Relaxed structures from a DFT study of the etch step (*O)2Si(OH)2 + HCl(g) → (*O)2SiCl(OH) + H2O(g) (HCl replacing OH) on amorphous SiO2 with 4.1 OH per nm²

They can include metastable forms and reference structures, such as a clean host or a free molecule. Learned potentials proposed many of the starting structures, and made any amorphous part.

A slab (ClH13O60Si29), relaxed in r2SCAN+rVV10 with the first 34 atoms held:
103
Lattice="12.0481 0 0 -0.1842 12.0409 0 0 0 25" pbc="T T F"
H 6.495 8.504 6
H 1.397 2.37 6.221
H 5.891 4.253 6.189
H 11.44 11.547 6.235
O 0.269 11.591 6.618
O 0.771 2.226 6.933
O 8.161 3.645 7.092
H 10.633 4.226 7.212
Si 6.606 3.958 7.436
Si 6.571 8.685 7.449
Si 0.771 0.764 7.654
O 7.192 10.182 7.744
H 2.94 4.14 7.884
Si 9.444 3.98 8.027
O 5.941 2.668 8.148
O 7.549 7.546 8.092
O 5.076 8.57 8.086
O 2.237 0.405 8.21
O 6.488 5.182 8.481
O 9.145 0.083 8.704
O 11.695 0.874 8.784
O 9.067 5.368 8.81
O 3.884 10.753 8.875
O 9.703 2.679 8.951
Si 7.654 6.183 8.968
Si 7.948 10.878 9.001
Si 3.326 0.06 9.347
Si 10.2 1.178 9.301
Si 4.285 9.267 9.312
O 8.806 9.659 9.647
O 2.968 8.441 9.835
O 6.863 11.426 10.101
O 5.329 9.28 10.562
O 2.308 11.819 10.685
Si 3.008 4.292 9.328
O 2.995 5.888 9.462
O 4.471 1.167 9.662
Si 5.363 2.52 9.669
O 4.381 3.752 9.985
O 1.805 3.572 10.145
O 7.34 6.423 10.542
Si 2.841 7.02 10.572
O 6.523 2.646 10.813
O 10.353 1.091 10.901
Si 9.198 9.493 11.216
O 1.396 6.791 11.277
O 10.685 10.014 11.481
O 11.742 3.259 11.563
O 4.127 7.026 11.574
O 9.054 3.194 11.744
Si 1.31 3.298 11.666
O 9.011 7.982 11.731
Si 7.104 11.501 11.707
Si 10.452 2.36 11.911
Si 4.954 8.397 11.909
O 7.962 0.878 12.013
Si 7.622 2.451 11.992
Si 7.668 7.101 11.966
Si 2.018 0.279 12.142
O 8.175 10.374 12.101
O 1.97 1.911 12.223
O 0.337 11.792 12.356
O 6.402 7.992 12.487
O 1.712 4.565 12.625
Si 1.162 6.1 12.732
O 5.856 11.36 12.734
Si 11.453 10.564 12.79
O 3.972 9.253 12.856
O 7.975 6.094 13.189
O 11.695 6.094 13.333
O 0.252 9.294 13.311
O 2.755 11.607 13.271
O 10.681 1.822 13.409
O 7.191 2.779 13.521
O 1.935 7.138 13.728
O 10.427 11.193 13.892
Si 3.353 10.259 13.963
Si 1.142 8.43 14.359
Si 5.916 11.358 14.386
Si 10.319 0.655 14.464
O 8.732 0.81 14.755
Si 8.185 6.465 14.763
Si 7.456 1.848 14.852
Si 11.338 6.38 14.919
H 7.46 8.748 14.928
O 2.262 9.473 14.877
O 7.157 10.425 14.9
O 4.559 10.701 14.933
H 7.989 10.916 14.948
O 6.208 0.817 14.952
O 9.756 6.553 15.068
O 7.417 7.815 15.227
O 0.082 7.744 15.388
H 5.839 7.506 15.591
O 7.509 5.321 15.705
O 11.21 0.789 15.801
O 11.78 5.126 15.845
Cl 4.668 6.909 15.802
H 6.569 5.473 15.89
H 7.662 3.713 16.046
O 7.631 2.74 16.159
H 0.601 5.147 16.249
H 11.111 1.58 16.337

A slab (ClH13O60Si29), relaxed in r2SCAN+rVV10 with the first 34 atoms held:
103
Lattice="12.0481 0 0 -0.1842 12.0409 0 0 0 25" pbc="T T F"
H 6.495 8.504 6
H 1.397 2.37 6.221
H 5.891 4.253 6.189
H 11.44 11.547 6.235
O 0.269 11.591 6.618
O 0.771 2.226 6.933
O 8.161 3.645 7.092
H 10.633 4.226 7.212
Si 6.606 3.958 7.436
Si 6.571 8.685 7.449
Si 0.771 0.764 7.654
O 7.192 10.182 7.744
H 2.94 4.14 7.884
Si 9.444 3.98 8.027
O 5.941 2.668 8.148
O 7.549 7.546 8.092
O 5.076 8.57 8.086
O 2.237 0.405 8.21
O 6.488 5.182 8.481
O 9.145 0.083 8.704
O 11.695 0.874 8.784
O 9.067 5.368 8.81
O 3.884 10.753 8.875
O 9.703 2.679 8.951
Si 7.654 6.183 8.968
Si 7.948 10.878 9.001
Si 3.326 0.06 9.347
Si 10.2 1.178 9.301
Si 4.285 9.267 9.312
O 8.806 9.659 9.647
O 2.968 8.441 9.835
O 6.863 11.426 10.101
O 5.329 9.28 10.562
O 2.308 11.819 10.685
Si 3.008 4.292 9.328
O 2.991 5.888 9.465
O 4.47 1.167 9.662
Si 5.363 2.52 9.669
O 4.383 3.754 9.984
O 1.807 3.568 10.143
O 7.342 6.423 10.543
Si 2.839 7.021 10.575
O 6.523 2.644 10.813
O 10.353 1.092 10.901
Si 9.198 9.493 11.215
O 1.396 6.792 11.284
O 10.686 10.014 11.48
O 11.744 3.262 11.56
O 4.127 7.028 11.576
O 9.054 3.196 11.739
Si 1.312 3.298 11.665
O 9.013 7.982 11.731
Si 7.105 11.503 11.707
Si 10.453 2.364 11.907
Si 4.955 8.398 11.909
O 7.964 0.878 12.016
Si 7.624 2.452 11.991
Si 7.669 7.103 11.966
Si 2.017 0.28 12.142
O 8.175 10.374 12.1
O 1.97 1.911 12.223
O 0.335 11.795 12.356
O 6.403 7.993 12.487
O 1.717 4.565 12.622
Si 1.165 6.097 12.738
O 5.856 11.363 12.733
Si 11.451 10.566 12.789
O 3.974 9.255 12.858
O 7.978 6.098 13.191
O 11.692 6.083 13.331
O 0.253 9.299 13.313
O 2.754 11.606 13.27
O 10.679 1.83 13.406
O 7.2 2.783 13.522
O 1.929 7.142 13.732
O 10.418 11.194 13.885
Si 3.355 10.261 13.965
Si 1.142 8.435 14.362
Si 5.917 11.364 14.385
Si 10.326 0.658 14.458
O 8.741 0.817 14.764
Si 8.188 6.479 14.763
Si 7.462 1.853 14.854
Si 11.341 6.387 14.909
H 7.455 8.759 14.924
O 2.263 9.476 14.881
O 7.159 10.432 14.899
O 4.56 10.706 14.933
H 7.991 10.922 14.948
O 6.213 0.822 14.952
O 9.759 6.582 15.065
O 7.411 7.825 15.222
O 0.073 7.755 15.389
H 5.837 7.508 15.567
O 7.521 5.336 15.712
O 11.237 0.785 15.782
O 11.846 5.119 15.784
Cl 4.663 6.907 15.762
H 6.579 5.484 15.892
H 7.664 3.721 16.044
O 7.628 2.749 16.159
H 11.242 1.621 16.253
H 0.244 5.3 16.613

A slab (ClH13O60Si29), relaxed in r2SCAN+rVV10 with the first 34 atoms held:
103
Lattice="12.0481 0 0 -0.1842 12.0409 0 0 0 25" pbc="T T F"
H 6.495 8.504 6
H 1.397 2.37 6.221
H 5.891 4.253 6.189
H 11.44 11.547 6.235
O 0.269 11.591 6.618
O 0.771 2.226 6.933
O 8.161 3.645 7.092
H 10.633 4.226 7.212
Si 6.606 3.958 7.436
Si 6.571 8.685 7.449
Si 0.771 0.764 7.654
O 7.192 10.182 7.744
H 2.94 4.14 7.884
Si 9.444 3.98 8.027
O 5.941 2.668 8.148
O 7.549 7.546 8.092
O 5.076 8.57 8.086
O 2.237 0.405 8.21
O 6.488 5.182 8.481
O 9.145 0.083 8.704
O 11.695 0.874 8.784
O 9.067 5.368 8.81
O 3.884 10.753 8.875
O 9.703 2.679 8.951
Si 7.654 6.183 8.968
Si 7.948 10.878 9.001
Si 3.326 0.06 9.347
Si 10.2 1.178 9.301
Si 4.285 9.267 9.312
O 8.806 9.659 9.647
O 2.968 8.441 9.835
O 6.863 11.426 10.101
O 5.329 9.28 10.562
O 2.308 11.819 10.685
Si 3.017 4.292 9.328
O 3.019 5.889 9.453
O 4.472 1.164 9.66
Si 5.368 2.514 9.67
O 4.386 3.745 9.989
O 1.808 3.587 10.15
O 7.314 6.415 10.539
Si 2.854 7.016 10.564
O 6.533 2.628 10.808
O 10.362 1.099 10.902
Si 9.189 9.472 11.218
O 1.412 6.772 11.271
O 10.68 9.977 11.509
O 11.739 3.282 11.568
O 4.135 7.029 11.574
Si 1.308 3.304 11.668
O 8.989 7.956 11.715
Si 7.107 11.496 11.706
O 9.053 3.186 11.764
Si 10.459 2.364 11.917
Si 4.952 8.406 11.909
O 7.974 0.866 12.025
Si 7.621 2.439 12.001
Si 7.641 7.087 11.966
Si 2.002 0.274 12.14
O 8.171 10.36 12.099
O 1.944 1.905 12.217
O 0.331 11.763 12.368
O 6.396 8.004 12.499
O 1.734 4.56 12.638
Si 1.212 6.106 12.74
O 5.855 11.351 12.723
O 3.962 9.262 12.847
Si 11.426 10.554 12.819
O 7.907 6.071 13.194
O 2.755 11.622 13.268
O 10.711 1.825 13.411
O 11.757 6.093 13.361
O 0.225 9.293 13.377
O 7.159 2.77 13.517
O 1.992 7.172 13.699
O 10.374 11.209 13.886
Si 3.363 10.281 13.956
Si 1.188 8.437 14.369
Si 5.932 11.321 14.376
Si 10.304 0.683 14.472
Si 8.267 6.506 14.727
O 9.755 7.162 14.708
O 8.734 0.892 14.797
Si 11.235 6.569 14.842
H 8.019 10.597 14.795
O 6.212 0.771 14.947
Si 7.405 1.859 14.867
O 2.286 9.494 14.886
O 7.104 10.303 14.865
O 4.562 10.698 14.931
H 7.031 8.411 14.96
O 7.242 7.563 15.386
O 0.196 7.71 15.431
O 8.311 5.201 15.695
O 11.243 0.944 15.763
O 11.096 5.297 15.852
H 11.831 4.706 16.026
H 9.209 4.99 15.999
H 7.551 3.726 16.051
O 7.389 2.772 16.172
H 11.17 0.348 16.511
H 8.426 8.762 16.638
Cl 9.362 9.482 17.171

A slab (ClH13O60Si29), relaxed in r2SCAN+rVV10 with the first 34 atoms held:
103
Lattice="12.0481 0 0 -0.1842 12.0409 0 0 0 25" pbc="T T F"
H 6.495 8.504 6
H 1.397 2.37 6.221
H 5.891 4.253 6.189
H 11.44 11.547 6.235
O 0.269 11.591 6.618
O 0.771 2.226 6.933
O 8.161 3.645 7.092
H 10.633 4.226 7.212
Si 6.606 3.958 7.436
Si 6.571 8.685 7.449
Si 0.771 0.764 7.654
O 7.192 10.182 7.744
H 2.94 4.14 7.884
Si 9.444 3.98 8.027
O 5.941 2.668 8.148
O 7.549 7.546 8.092
O 5.076 8.57 8.086
O 2.237 0.405 8.21
O 6.488 5.182 8.481
O 9.145 0.083 8.704
O 11.695 0.874 8.784
O 9.067 5.368 8.81
O 3.884 10.753 8.875
O 9.703 2.679 8.951
Si 7.654 6.183 8.968
Si 7.948 10.878 9.001
Si 3.326 0.06 9.347
Si 10.2 1.178 9.301
Si 4.285 9.267 9.312
O 8.806 9.659 9.647
O 2.968 8.441 9.835
O 6.863 11.426 10.101
O 5.329 9.28 10.562
O 2.308 11.819 10.685
Si 3.016 4.295 9.329
O 3.02 5.893 9.45
O 4.472 1.164 9.661
Si 5.366 2.515 9.669
O 4.385 3.746 9.988
O 1.808 3.598 10.158
O 7.322 6.418 10.538
Si 2.85 7.017 10.565
O 6.533 2.626 10.806
O 10.35 1.092 10.903
Si 9.201 9.477 11.214
O 1.401 6.771 11.259
O 10.69 9.995 11.495
O 11.733 3.269 11.558
O 4.13 7.027 11.573
Si 1.302 3.31 11.673
O 8.998 7.964 11.716
Si 7.109 11.492 11.704
O 9.048 3.18 11.779
Si 10.455 2.356 11.92
Si 4.952 8.401 11.909
O 7.961 0.866 12.041
Si 7.611 2.44 12.008
Si 7.649 7.093 11.962
Si 2.021 0.282 12.145
O 8.186 10.368 12.101
O 1.955 1.915 12.218
O 0.348 11.776 12.381
O 6.401 8.002 12.49
O 1.693 4.572 12.649
Si 1.18 6.122 12.735
O 5.868 11.321 12.727
O 3.961 9.262 12.841
Si 11.431 10.571 12.81
O 7.932 6.071 13.182
O 2.786 11.633 13.268
O 10.721 1.816 13.411
O 11.719 6.132 13.356
O 0.215 9.307 13.373
O 7.131 2.773 13.518
O 1.959 7.192 13.683
O 10.367 11.224 13.868
Si 3.378 10.28 13.957
Si 1.184 8.46 14.366
Si 5.956 11.288 14.377
Si 10.294 0.684 14.48
H 8.045 10.493 14.542
Si 8.26 6.505 14.72
O 9.728 7.203 14.743
O 8.74 0.946 14.817
Si 11.217 6.613 14.842
O 6.223 0.742 14.943
Si 7.381 1.865 14.867
O 2.282 9.515 14.878
O 7.157 10.287 14.859
O 4.59 10.663 14.937
H 7.132 8.466 15.107
O 7.165 7.519 15.343
O 0.181 7.747 15.433
O 8.302 5.185 15.665
H 5.547 6.923 15.67
O 11.209 0.794 15.809
Cl 4.345 6.413 15.753
O 11.103 5.339 15.859
H 9.188 4.996 16.012
H 7.484 3.727 16.056
O 7.343 2.77 16.18
H 11.9 4.895 16.158
H 10.829 1.198 16.59

A slab (ClH11O59Si29), relaxed in r2SCAN+rVV10 with the first 34 atoms held:
100
Lattice="12.0481 0 0 -0.1842 12.0409 0 0 0 25" pbc="T T F"
H 6.495 8.504 6
H 1.397 2.37 6.221
H 5.891 4.253 6.189
H 11.44 11.547 6.235
O 0.269 11.591 6.618
O 0.771 2.226 6.933
O 8.161 3.645 7.092
H 10.633 4.226 7.212
Si 6.606 3.958 7.436
Si 6.571 8.685 7.449
Si 0.771 0.764 7.654
O 7.192 10.182 7.744
H 2.94 4.14 7.884
Si 9.444 3.98 8.027
O 5.941 2.668 8.148
O 7.549 7.546 8.092
O 5.076 8.57 8.086
O 2.237 0.405 8.21
O 6.488 5.182 8.481
O 9.145 0.083 8.704
O 11.695 0.874 8.784
O 9.067 5.368 8.81
O 3.884 10.753 8.875
O 9.703 2.679 8.951
Si 7.654 6.183 8.968
Si 7.948 10.878 9.001
Si 3.326 0.06 9.347
Si 10.2 1.178 9.301
Si 4.285 9.267 9.312
O 8.806 9.659 9.647
O 2.968 8.441 9.835
O 6.863 11.426 10.101
O 5.329 9.28 10.562
O 2.308 11.819 10.685
Si 3.02 4.288 9.324
O 3.015 5.884 9.453
O 4.47 1.164 9.66
Si 5.364 2.514 9.665
O 4.39 3.75 9.989
O 1.817 3.553 10.127
O 7.326 6.397 10.544
Si 2.85 7.015 10.561
O 6.532 2.624 10.796
O 10.358 1.1 10.903
O 1.4 6.773 11.249
Si 9.18 9.491 11.221
O 11.756 3.274 11.545
O 10.651 10.038 11.527
O 4.13 7.026 11.571
O 9.054 3.201 11.715
Si 1.327 3.29 11.65
O 9.02 7.96 11.659
Si 7.091 11.502 11.712
Si 10.459 2.386 11.891
Si 4.971 8.387 11.912
O 7.968 0.873 12.036
Si 7.63 2.45 11.974
Si 7.691 7.084 11.955
Si 1.995 0.264 12.139
O 8.132 10.346 12.105
O 1.96 1.897 12.219
O 0.31 11.793 12.368
O 6.413 7.952 12.496
O 1.762 4.555 12.595
Si 1.186 6.081 12.706
O 5.834 11.388 12.733
Si 11.403 10.593 12.84
O 4.01 9.237 12.889
O 8.071 6.089 13.177
O 11.723 6.024 13.305
O 2.72 11.568 13.26
O 10.673 1.888 13.406
O 0.181 9.326 13.402
O 7.184 2.821 13.489
O 1.925 7.159 13.685
O 10.379 11.274 13.921
Si 3.337 10.24 13.97
Si 1.103 8.404 14.369
Si 5.873 11.406 14.387
Si 10.298 0.749 14.476
Si 8.451 6.672 14.655
O 8.578 8.269 14.674
H 7.831 8.894 14.698
O 8.719 0.915 14.82
Si 7.415 1.919 14.838
O 6.175 0.879 14.925
Si 11.457 6.207 14.926
O 2.252 9.433 14.88
O 7.098 10.484 14.94
O 4.515 10.753 14.94
H 7.945 10.948 14.96
O 9.866 6.09 15.153
O 0.065 7.648 15.376
O 11.23 1.073 15.76
H 11.878 4.179 15.799
O 0.174 5.076 15.785
Cl 6.991 6.038 15.948
O 7.544 2.861 16.125
H 7.284 3.789 16.07
H 11.146 0.547 16.556

A slab (ClH11O59Si29), relaxed in r2SCAN+rVV10 with the first 34 atoms held:
100
Lattice="12.0481 0 0 -0.1842 12.0409 0 0 0 25" pbc="T T F"
H 6.495 8.504 6
H 1.397 2.37 6.221
H 5.891 4.253 6.189
H 11.44 11.547 6.235
O 0.269 11.591 6.618
O 0.771 2.226 6.933
O 8.161 3.645 7.092
H 10.633 4.226 7.212
Si 6.606 3.958 7.436
Si 6.571 8.685 7.449
Si 0.771 0.764 7.654
O 7.192 10.182 7.744
H 2.94 4.14 7.884
Si 9.444 3.98 8.027
O 5.941 2.668 8.148
O 7.549 7.546 8.092
O 5.076 8.57 8.086
O 2.237 0.405 8.21
O 6.488 5.182 8.481
O 9.145 0.083 8.704
O 11.695 0.874 8.784
O 9.067 5.368 8.81
O 3.884 10.753 8.875
O 9.703 2.679 8.951
Si 7.654 6.183 8.968
Si 7.948 10.878 9.001
Si 3.326 0.06 9.347
Si 10.2 1.178 9.301
Si 4.285 9.267 9.312
O 8.806 9.659 9.647
O 2.968 8.441 9.835
O 6.863 11.426 10.101
O 5.329 9.28 10.562
O 2.308 11.819 10.685
Si 3.018 4.297 9.329
O 3.026 5.893 9.453
O 4.471 1.163 9.658
Si 5.365 2.512 9.666
O 4.383 3.743 9.989
O 1.803 3.609 10.156
O 7.309 6.453 10.519
Si 2.86 7.019 10.566
O 6.535 2.617 10.791
O 10.345 1.102 10.904
Si 9.185 9.479 11.22
O 1.41 6.786 11.262
O 11.723 3.288 11.542
O 10.661 10.023 11.508
O 4.136 7.029 11.579
Si 1.291 3.316 11.667
O 9.003 7.966 11.738
Si 7.089 11.496 11.708
O 9.031 3.179 11.783
Si 10.446 2.372 11.916
Si 4.97 8.398 11.919
Si 7.594 2.437 12.009
Si 7.662 7.077 11.957
Si 2.004 0.287 12.138
O 7.954 0.863 12.052
O 8.15 10.351 12.107
O 1.947 1.923 12.211
O 0.322 11.806 12.366
O 6.407 7.955 12.517
O 1.683 4.579 12.649
Si 1.173 6.13 12.726
O 5.841 11.323 12.716
Si 11.396 10.618 12.819
O 3.975 9.251 12.859
O 7.991 5.927 13.037
O 11.704 6.151 13.325
O 2.752 11.617 13.26
O 10.738 1.849 13.406
O 0.192 9.352 13.376
O 7.059 2.786 13.493
O 1.933 7.191 13.71
O 10.331 11.272 13.874
Si 3.372 10.281 13.957
H 7.904 10.234 14.267
Si 1.145 8.481 14.356
Si 5.945 11.301 14.376
Si 10.261 0.746 14.48
Si 8.46 5.851 14.577
O 8.72 1.059 14.822
O 6.176 0.767 14.918
Si 7.318 1.902 14.863
O 8.984 4.354 14.931
Si 11.264 6.537 14.86
O 9.69 6.884 14.856
O 2.271 9.504 14.875
O 7.164 10.367 14.867
O 4.561 10.699 14.941
H 9.857 4.321 15.36
O 0.114 7.779 15.41
O 11.206 0.971 15.778
O 11.412 5.233 15.836
Cl 6.901 6.348 15.765
H 0.223 4.842 16.006
O 7.125 2.77 16.2
H 7.64 3.582 16.224
H 10.978 0.524 16.594

A slab (ClH11O59Si29), relaxed in r2SCAN+rVV10 with the first 34 atoms held:
100
Lattice="12.0481 0 0 -0.1842 12.0409 0 0 0 25" pbc="T T F"
H 6.495 8.504 6
H 1.397 2.37 6.221
H 5.891 4.253 6.189
H 11.44 11.547 6.236
O 0.269 11.59 6.618
O 0.771 2.226 6.933
O 8.161 3.645 7.092
H 10.634 4.226 7.212
Si 6.606 3.958 7.436
Si 6.571 8.685 7.449
Si 0.771 0.764 7.654
O 7.192 10.182 7.744
H 2.94 4.14 7.884
Si 9.444 3.98 8.027
O 5.941 2.668 8.148
O 7.549 7.546 8.092
O 5.076 8.57 8.086
O 2.237 0.405 8.21
O 6.488 5.182 8.481
O 9.145 0.083 8.704
O 11.695 0.874 8.784
O 9.067 5.368 8.81
O 3.884 10.753 8.875
O 9.703 2.679 8.951
Si 7.654 6.183 8.968
Si 7.948 10.878 9
Si 3.326 0.06 9.346
Si 10.2 1.178 9.301
Si 4.285 9.267 9.312
O 8.806 9.659 9.647
O 2.968 8.441 9.835
O 6.863 11.426 10.101
O 5.329 9.28 10.562
O 2.308 11.819 10.685
Si 3.015 4.286 9.326
O 3.007 5.883 9.458
O 4.47 1.164 9.66
Si 5.363 2.515 9.665
O 4.386 3.749 9.989
O 1.813 3.554 10.132
O 7.326 6.396 10.544
Si 2.851 7.017 10.564
O 6.531 2.626 10.795
O 10.356 1.097 10.902
Si 9.186 9.489 11.218
O 1.402 6.784 11.259
O 10.66 10.029 11.517
O 11.753 3.267 11.556
O 4.132 7.026 11.572
O 9.053 3.198 11.714
Si 1.323 3.287 11.656
O 9.023 7.958 11.654
Si 7.095 11.498 11.713
Si 10.456 2.377 11.899
Si 4.974 8.388 11.912
O 7.963 0.873 12.038
Si 7.629 2.45 11.974
Si 7.694 7.085 11.954
Si 1.997 0.263 12.14
O 8.141 10.346 12.102
O 1.964 1.897 12.222
O 0.314 11.79 12.366
O 6.416 7.954 12.495
O 1.757 4.557 12.6
Si 1.184 6.083 12.709
O 5.843 11.373 12.739
Si 11.407 10.587 12.833
O 4.009 9.234 12.889
O 8.074 6.094 13.18
O 11.722 6.032 13.312
O 2.725 11.569 13.259
O 10.659 1.868 13.409
O 0.193 9.317 13.385
O 7.181 2.824 13.487
O 1.927 7.144 13.707
O 10.378 11.256 13.908
Si 3.343 10.243 13.969
Si 1.108 8.41 14.368
Si 5.882 11.405 14.392
Si 10.3 0.72 14.483
Si 8.455 6.689 14.652
O 8.594 8.282 14.658
H 7.863 8.927 14.689
O 8.723 0.925 14.829
Si 7.418 1.922 14.836
O 6.178 0.881 14.923
Si 11.451 6.221 14.928
O 2.259 9.432 14.879
O 4.521 10.751 14.94
O 7.109 10.492 14.959
H 7.929 10.988 15.081
O 9.866 6.1 15.156
O 0.072 7.659 15.384
O 11.228 0.853 15.796
O 0.068 5.011 15.779
Cl 6.995 6.064 15.951
O 7.535 2.872 16.121
H 7.296 3.804 16.051
H 0.918 5.17 16.193
H 11.239 1.693 16.26

A slab (ClH11O59Si29), relaxed in r2SCAN+rVV10 with the first 34 atoms held:
100
Lattice="12.0481 0 0 -0.1842 12.0409 0 0 0 25" pbc="T T F"
H 6.495 8.504 6
H 1.397 2.37 6.221
H 5.891 4.253 6.189
H 11.44 11.547 6.235
O 0.269 11.591 6.618
O 0.771 2.226 6.933
O 8.161 3.645 7.092
H 10.633 4.226 7.212
Si 6.606 3.958 7.436
Si 6.571 8.685 7.449
Si 0.771 0.764 7.654
O 7.192 10.182 7.744
H 2.94 4.14 7.884
Si 9.444 3.98 8.027
O 5.941 2.668 8.148
O 7.549 7.546 8.092
O 5.076 8.57 8.086
O 2.237 0.405 8.21
O 6.488 5.182 8.481
O 9.145 0.083 8.704
O 11.695 0.874 8.784
O 9.067 5.368 8.81
O 3.884 10.753 8.875
O 9.703 2.679 8.951
Si 7.654 6.183 8.968
Si 7.948 10.878 9.001
Si 3.326 0.06 9.347
Si 10.2 1.178 9.301
Si 4.285 9.267 9.312
O 8.806 9.659 9.647
O 2.968 8.441 9.835
O 6.863 11.426 10.101
O 5.329 9.28 10.562
O 2.308 11.819 10.685
Si 3.017 4.297 9.329
O 3.024 5.893 9.455
O 4.471 1.163 9.658
Si 5.365 2.513 9.666
O 4.382 3.743 9.989
O 1.803 3.609 10.156
O 7.309 6.454 10.519
Si 2.859 7.02 10.568
O 6.536 2.619 10.791
O 10.345 1.102 10.904
Si 9.185 9.48 11.219
O 1.41 6.788 11.266
O 11.723 3.287 11.544
O 10.662 10.024 11.505
O 4.136 7.03 11.58
Si 1.292 3.317 11.667
O 9.003 7.967 11.738
Si 7.089 11.497 11.707
O 9.032 3.179 11.784
Si 10.447 2.371 11.917
Si 4.971 8.398 11.92
Si 7.595 2.438 12.009
Si 7.663 7.077 11.956
Si 2.005 0.288 12.138
O 7.952 0.863 12.052
O 8.151 10.352 12.106
O 1.949 1.924 12.211
O 0.321 11.809 12.364
O 6.408 7.954 12.518
O 1.683 4.579 12.65
Si 1.172 6.13 12.73
O 5.841 11.323 12.716
Si 11.399 10.618 12.815
O 3.977 9.251 12.861
O 7.994 5.925 13.033
O 11.704 6.152 13.33
O 2.752 11.618 13.26
O 10.739 1.846 13.407
O 0.199 9.353 13.367
O 7.061 2.787 13.494
O 1.932 7.19 13.715
O 10.333 11.269 13.872
Si 3.372 10.283 13.957
H 7.914 10.252 14.281
Si 1.145 8.484 14.355
Si 5.945 11.302 14.376
Si 10.262 0.741 14.479
Si 8.468 5.838 14.57
O 8.719 1.052 14.82
O 6.177 0.768 14.917
Si 7.321 1.901 14.861
O 9.002 4.34 14.908
Si 11.265 6.541 14.865
O 9.689 6.878 14.859
O 2.272 9.505 14.875
O 7.16 10.362 14.868
O 4.56 10.703 14.941
H 9.87 4.305 15.344
O 0.11 7.791 15.41
O 11.201 0.96 15.782
O 11.421 5.243 15.846
Cl 6.905 6.307 15.766
H 0.239 4.883 16.049
O 7.132 2.766 16.202
H 7.632 3.586 16.231
H 10.935 0.553 16.608
